Relaxed point defects in NaHoHf2O6 (Imm2)

Each is one defect in a periodic cell, named by the atoms that it adds and removes. Nearby atoms may have rearranged, and its site needn't be the most stable one. Unless it was free, the lattice is the bulk crystal's, which may come from another functional.

One O vacancy (Hf12Ho6Na6O35, charge +2), loosely relaxed in r2SCAN:
59
Lattice="2.8694 -3.9646 8.3722 -2.8694 3.9646 8.3722 -8.6082 -3.9646 2.7907" pbc="T T T"
Ho -3.153 -0.051 3.04
O -1.568 -1.42 4.013
O -1.508 1.38 4.051
O -4.346 -1.537 4.305
Hf -2.768 1.965 5.621
Hf -2.772 -1.993 5.652
Na -5.618 0.049 5.655
Ho -5.439 -3.928 5.808
O -2.779 -0.008 6.358
O -7.077 -5.411 6.82
O -7.044 -2.516 6.794
O -1.182 -2.525 6.817
O -4.25 -2.383 7.062
O 1.482 -2.429 7.08
O -5.893 0 7.967
Hf -5.689 -5.946 8.425
Na -8.545 -3.979 8.351
Na -2.809 -3.964 8.363
Hf -5.751 -2.002 8.452
Hf -0.038 -1.969 8.478
Hf -5.715 1.982 8.516
Ho -3.046 -0.029 8.574
Ho -8.372 0.055 8.742
O -5.772 -3.975 9.135
O 0.024 -3.957 9.2
O -9.845 -1.429 9.63
O -4.137 -6.459 9.662
O -1.645 -1.461 9.657
O -1.682 1.459 9.669
O -7.21 -1.54 9.842
O -4.286 -1.477 9.768
O -4.251 1.433 9.821
O -7.196 1.546 9.883
O -8.419 -3.958 10.735
O -2.631 -3.973 10.715
Na -5.814 -0.036 11.14
Na -0.074 0.005 11.148
Hf -2.953 -2.061 11.232
Hf -2.969 -5.911 11.3
Hf -8.685 -1.996 11.283
Hf -2.892 1.724 11.346
Ho -6.088 -3.942 11.354
O -8.771 0.011 11.997
O -2.919 -0.065 12.1
O -4.616 -5.443 12.416
O -4.54 -2.559 12.419
O -1.402 -2.437 12.584
O -7.203 -5.444 12.666
O -7.225 -2.423 12.662
O -5.976 0.019 13.477
O -0.264 -0.008 13.525
Hf -5.682 -1.905 14.011
Hf -5.759 -5.693 14.118
Ho -2.517 -0.075 14.322
O -5.741 -3.906 14.88
O -4.089 -1.475 15.252
O -7.18 -1.482 15.371
O -1.345 -1.629 15.471
Na -8.466 -3.949 19.325

One O vacancy (Hf12Ho6Na6O35), loosely relaxed in r2SCAN:
59
Lattice="2.8694 -3.9646 8.3722 -2.8694 3.9646 8.3722 -8.6082 -3.9646 2.7907" pbc="T T T"
Na -0.052 -0.013 0.043
Hf -5.671 -1.995 2.886
Ho -2.703 0.017 3.043
O -4.116 -1.434 4.068
O -1.481 -1.507 4.216
O -1.502 1.519 4.203
Na -5.61 0.033 5.556
Na -0.015 -0.001 5.565
Hf -2.93 -1.977 5.682
Hf -8.598 -1.943 5.712
Ho -5.97 -3.97 5.806
O -2.935 0.015 6.409
O -4.54 -2.503 6.815
O 1.214 -2.522 6.844
O -7.174 -5.443 7.007
O -7.183 -2.516 7.031
O -1.495 -2.424 7.094
O -5.793 -0.005 7.854
O -0.263 -0.01 7.931
Na -2.933 -3.96 8.396
Hf -5.742 -1.932 8.433
Hf -5.751 1.92 8.422
Hf -5.796 -5.954 8.454
Hf 0.044 -1.983 8.461
Ho -2.604 -0.011 8.611
Ho -8.776 -0.009 8.653
O -5.745 -3.961 9.218
O -0.004 -3.974 9.193
O -4.109 1.491 9.649
O -7.331 -1.467 9.676
O -4.127 -1.48 9.671
O -7.291 1.442 9.721
O -4.278 -6.394 9.826
O -1.407 -1.498 9.85
O -10.049 -1.515 9.862
O -1.396 1.539 9.879
O -3.111 -3.975 10.746
Hf -8.54 -2.021 11.243
Na -5.781 -0.03 11.157
Hf -2.823 -1.994 11.261
Hf -2.88 1.938 11.266
Ho -5.415 -4.007 11.415
O -8.488 -0.019 11.976
O -2.865 -0.016 12.009
O -6.936 -5.459 12.422
O -6.929 -2.551 12.391
O -1.274 -2.528 12.475
O -4.287 -2.452 12.65
O -4.244 -5.548 12.696
O -5.515 0.013 13.505
Na -8.513 -3.951 13.972
Hf -5.787 -1.959 14.038
Hf -0.053 -1.935 14.049
Ho -3.187 0.01 14.222
O -5.814 -3.947 14.788
O -7.397 -1.46 15.21
O -1.696 -1.446 15.173
O -4.361 -1.489 15.438
O -8.354 -3.948 16.31

One O vacancy (Hf12Ho6Na6O35, charge -2), loosely relaxed in r2SCAN:
59
Lattice="2.8694 -3.9646 8.3722 -2.8694 3.9646 8.3722 -8.6082 -3.9646 2.7907" pbc="T T T"
Hf -5.68 -2.016 2.852
Ho -2.793 0.018 3.02
O -4.14 -1.477 4.095
O -1.474 -1.503 4.278
O -1.5 1.529 4.255
Hf -8.631 -2.349 5.608
Hf -2.923 -1.948 5.694
Hf -2.927 1.994 5.684
Ho -5.908 -3.958 5.777
O -2.929 0.022 6.5
O 1.216 -2.517 6.847
O -4.507 -2.505 6.872
O -7.168 -5.437 7.04
O -7.161 -2.479 7.035
O -1.481 -2.433 7.09
O -5.766 -0.005 7.875
O -0.26 -0.014 7.961
Hf -5.796 -5.941 8.442
Na -2.858 -3.954 8.401
Na -8.608 -3.939 8.447
Hf -5.748 -1.95 8.441
Hf -5.746 1.936 8.39
Hf 0.033 -1.992 8.455
Ho -8.789 -0.07 8.567
Ho -2.611 0.044 8.712
O -0.094 -3.975 9.165
O -5.741 -3.968 9.281
O -4.094 1.574 9.608
O -7.361 -1.5 9.65
O -4.137 -1.457 9.7
O -7.291 1.444 9.679
O -4.266 -6.434 9.801
O -10.058 -1.52 9.876
O -1.4 -1.517 9.87
O -1.388 1.567 9.875
O -3.088 -3.987 10.748
Na -5.537 0.076 11.18
Hf -2.892 2.338 11.189
Hf -8.543 -2.002 11.258
Hf -2.836 -1.951 11.289
Ho -5.427 -4.049 11.484
O -8.427 -0.028 11.95
O -2.913 -0.026 11.96
O -6.927 -5.513 12.387
O -6.942 -2.563 12.406
O -1.301 -2.516 12.514
O -4.256 -5.602 12.641
O -4.297 -2.471 12.649
O -5.532 0.026 13.52
Na -8.456 -3.973 13.986
Na -3.013 -4.046 13.972
Hf -5.784 -1.994 14.055
Ho -3.181 0.059 14.135
O -5.781 -3.916 14.759
O -7.374 -1.472 15.244
O -1.688 -1.397 15.171
O -4.326 -1.466 15.391
O -8.37 -3.956 16.326
Na -0.095 -0.008 16.63

One O vacancy (Hf12Ho6Na6O35, charge -4), relaxed in r2SCAN:
59
Lattice="2.8694 -3.9646 8.3722 -2.8694 3.9646 8.3722 -8.6082 -3.9646 2.7907" pbc="T T T"
O -0.278 -0.019 2.329
Na -8.524 -3.896 2.833
Ho -2.687 0.012 2.942
O -1.558 -1.535 4.105
O -4.261 -1.427 4.232
O -1.482 1.388 4.219
Na -5.614 -0.029 5.573
Hf -2.833 1.985 5.643
Ho -5.248 -4.164 5.716
Hf -2.834 -2.007 5.662
Na -0.147 -0.093 5.686
Hf -8.447 -1.988 5.868
O -6.62 -2.684 6.421
O -2.859 0.006 6.379
O -1.098 -2.311 6.714
O -7.035 -5.572 6.911
O 1.503 -2.453 7.138
O -4.157 -2.438 7.144
O -5.505 -0.039 7.901
Hf -5.944 -2.037 8.327
Na -2.825 -3.874 8.403
Hf -5.675 -5.891 8.535
Hf -0.061 -1.961 8.488
Ho -3.309 -0.025 8.583
Ho -8.451 -0.02 8.743
O -0.206 -3.952 9.11
O -5.858 -3.958 9.161
O -1.743 -1.47 9.537
O -1.698 1.426 9.593
O -9.948 -1.523 9.725
O -4.203 -6.487 9.774
O -4.384 -1.527 9.825
O -4.379 1.532 9.78
O -7.218 1.477 9.89
O -7.164 -1.433 9.976
O -2.851 -3.97 10.661
O -8.305 -3.942 10.787
Na -5.719 0.013 11.148
Hf -2.974 -2.028 11.192
Na -0.107 -0.017 11.211
Hf -2.888 2.02 11.155
Hf -2.916 -5.878 11.29
Hf -8.651 -1.977 11.28
Ho -6.094 -3.95 11.715
O -2.886 -0.016 11.923
O -8.741 0.009 11.967
O -4.586 -5.445 12.419
O -1.285 -2.441 12.409
O -4.461 -2.506 12.538
O -7.316 -5.57 12.745
O -7.329 -2.329 12.84
O -5.986 0.029 13.502
O -0.194 0.01 13.533
Ho -2.492 0.135 14.112
Hf -5.543 -2.104 14.272
O -3.979 -1.075 15.039
O -1.47 -1.576 15.339
O -7.068 -1.528 15.538
Hf -3.094 -2 16.659

One O vacancy (Hf12Ho6Na6O35, charge -3, atomic moments summing to 0.7 μB), relaxed in r2SCAN:
59
Lattice="2.8694 -3.9646 8.3722 -2.8694 3.9646 8.3722 -8.6082 -3.9646 2.7907" pbc="T T T"
O -0.156 -0.052 2.336
Ho -2.395 0.036 2.969
Hf -5.839 -1.972 3.169
O -3.835 -1.47 3.686
O -1.314 -1.588 4.314
O -1.359 1.522 4.292
Hf -8.274 -1.978 5.501
Hf -3.004 -1.936 5.57
Hf -2.867 1.987 5.606
Ho -5.543 -3.855 5.851
O -2.995 0.012 6.35
O -6.934 -5.465 6.837
O 1.236 -2.55 6.839
O -1.421 -2.462 6.927
O -7.024 -2.592 7.028
O -4.255 -2.435 7.206
O -5.495 0.001 7.972
Na -8.541 -3.931 8.293
Na -2.833 -3.963 8.429
Na 2.746 -3.968 8.355
Hf -0.036 -1.925 8.403
Hf -5.742 -5.958 8.507
Hf -5.801 -1.994 8.52
Hf -5.853 1.977 8.484
Ho -3.19 -0.063 8.598
Ho -8.886 0.009 8.665
O -0.015 -3.955 9.149
O -5.789 -3.988 9.199
O -1.701 -1.525 9.574
O -7.441 1.448 9.554
O -7.424 -1.445 9.657
O -1.607 1.337 9.652
O -4.294 1.558 9.807
O -4.379 -6.46 9.934
O -10.098 -1.525 9.864
O -4.381 -1.468 9.957
O -8.472 -3.986 10.621
O -3.259 -3.974 10.835
Hf -2.844 -2.031 11.248
Na -6.026 0.134 11.159
Hf -2.769 1.951 11.247
Hf -8.64 -2.056 11.251
Ho -5.583 -3.92 11.429
O -8.47 -0.111 11.956
O -2.756 -0.028 11.988
O -1.16 -2.496 12.317
O -7.089 -5.525 12.544
O -7.093 -2.549 12.598
O -4.293 -2.326 12.693
O -5.943 0.01 13.529
Na -8.431 -4.09 13.974
Na -2.831 -3.758 14.07
Hf -5.767 -1.999 14.094
Ho -3.067 0.04 14.182
O -5.632 -3.962 14.811
O -1.653 -1.492 15.165
O -4.264 -1.406 15.35
O -7.136 -1.515 15.513
O -8.364 -3.961 16.28

One O vacancy (Hf12Ho6Na6O35, charge -1, atomic moments summing to 0.8 μB), loosely relaxed in r2SCAN:
59
Lattice="2.8694 -3.9646 8.3722 -2.8694 3.9646 8.3722 -8.6082 -3.9646 2.7907" pbc="T T T"
Hf -5.676 -2.007 2.871
Ho -2.752 0.022 3.044
O -4.126 -1.46 4.082
O -1.503 1.527 4.245
O -1.482 -1.508 4.258
Na -5.754 -0.021 5.568
Hf -8.615 -2.16 5.651
Hf -2.928 -1.973 5.692
Hf -2.931 2.011 5.691
Ho -5.926 -3.969 5.804
O -2.933 0.016 6.449
O 1.208 -2.529 6.84
O -4.515 -2.511 6.859
O -7.16 -5.437 7.03
O -7.158 -2.499 7.032
O -1.487 -2.441 7.089
O -5.751 -0.003 7.862
O -0.265 -0.012 7.937
Na -2.889 -3.964 8.4
Na -8.608 -3.946 8.403
Hf -5.748 -1.934 8.439
Hf -5.754 1.93 8.41
Hf -5.798 -5.95 8.459
Hf 0.038 -1.985 8.453
Ho -8.809 -0.046 8.597
Ho -2.61 0.021 8.663
O -5.745 -3.965 9.248
O -0.048 -3.973 9.188
O -7.362 -1.482 9.649
O -4.102 1.535 9.624
O -4.142 -1.466 9.698
O -7.309 1.439 9.683
O -4.284 -6.412 9.829
O -10.066 -1.516 9.881
O -1.407 -1.506 9.853
O -1.388 1.543 9.873
O -3.086 -3.97 10.749
Na -5.613 0.036 11.18
Hf -2.882 2.158 11.222
Hf -8.541 -2.01 11.251
Hf -2.827 -1.954 11.273
Ho -5.411 -4.024 11.447
O -8.461 -0.023 11.968
O -2.897 0.021 11.958
O -6.926 -5.486 12.387
O -6.933 -2.559 12.393
O -1.291 -2.508 12.501
O -4.285 -2.447 12.649
O -4.243 -5.553 12.667
O -5.54 0.007 13.519
Na -8.496 -3.958 13.982
Hf -5.785 -2.001 14.048
Ho -3.19 0.032 14.162
O -5.793 -3.979 14.745
O -7.374 -1.488 15.24
O -1.694 -1.41 15.178
O -4.34 -1.49 15.405
O -8.352 -3.954 16.325
Na -0.095 -0.008 16.707

One O vacancy (Hf12Ho6Na6O35, charge +1, atomic moments summing to 0.4 μB), loosely relaxed in r2SCAN:
59
Lattice="2.8694 -3.9646 8.3722 -2.8694 3.9646 8.3722 -8.6082 -3.9646 2.7907" pbc="T T T"
Ho -3.097 -0.02 3.037
O -1.601 -1.443 4.044
O -1.538 1.404 4.098
O -4.333 -1.505 4.29
Na -5.668 0.036 5.643
Hf -2.803 -2.01 5.652
Hf -2.783 1.974 5.652
Ho -5.502 -3.963 5.822
O -2.805 -0.012 6.387
O -1.185 -2.52 6.799
O -7.052 -5.439 6.884
O -7.029 -2.508 6.853
O -4.273 -2.421 7.06
O 1.481 -2.444 7.086
O -5.902 -0.002 7.959
Na -8.565 -3.987 8.354
Na -2.796 -3.965 8.366
Hf -5.679 -5.962 8.456
Hf -5.74 -2.004 8.462
Hf -0.043 -1.971 8.461
Hf -5.725 1.992 8.496
Ho -3.028 -0.003 8.6
Ho -8.37 0.024 8.69
O -5.74 -3.98 9.173
O -0.057 -3.955 9.173
O -9.842 -1.433 9.64
O -4.12 -6.488 9.664
O -1.635 -1.45 9.655
O -1.661 1.472 9.654
O -7.2 -1.534 9.842
O -4.27 -1.454 9.763
O -4.264 1.447 9.804
O -7.209 1.535 9.847
O -8.411 -3.957 10.721
O -2.626 -3.953 10.716
Na -11.349 0.024 11.098
Na -5.78 -0.013 11.146
Hf -2.941 -2.024 11.237
Na -0.081 -0.002 11.164
Hf -2.942 -5.905 11.28
Hf -8.665 -1.985 11.276
Hf -2.89 1.886 11.297
Ho -6.08 -3.957 11.382
O -8.69 0.014 11.983
O -2.896 0.002 12.035
O -4.597 -5.436 12.393
O -4.545 -2.532 12.403
O -1.409 -2.423 12.596
O -7.221 -5.467 12.661
O -7.231 -2.448 12.673
O -5.991 0 13.489
O -0.256 -0.01 13.528
Hf -5.695 -1.941 14.019
Hf -5.757 -5.849 14.072
Ho -2.53 -0.05 14.26
O -5.725 -3.972 14.822
O -4.084 -1.478 15.218
O -7.178 -1.499 15.386
O -1.365 -1.599 15.467
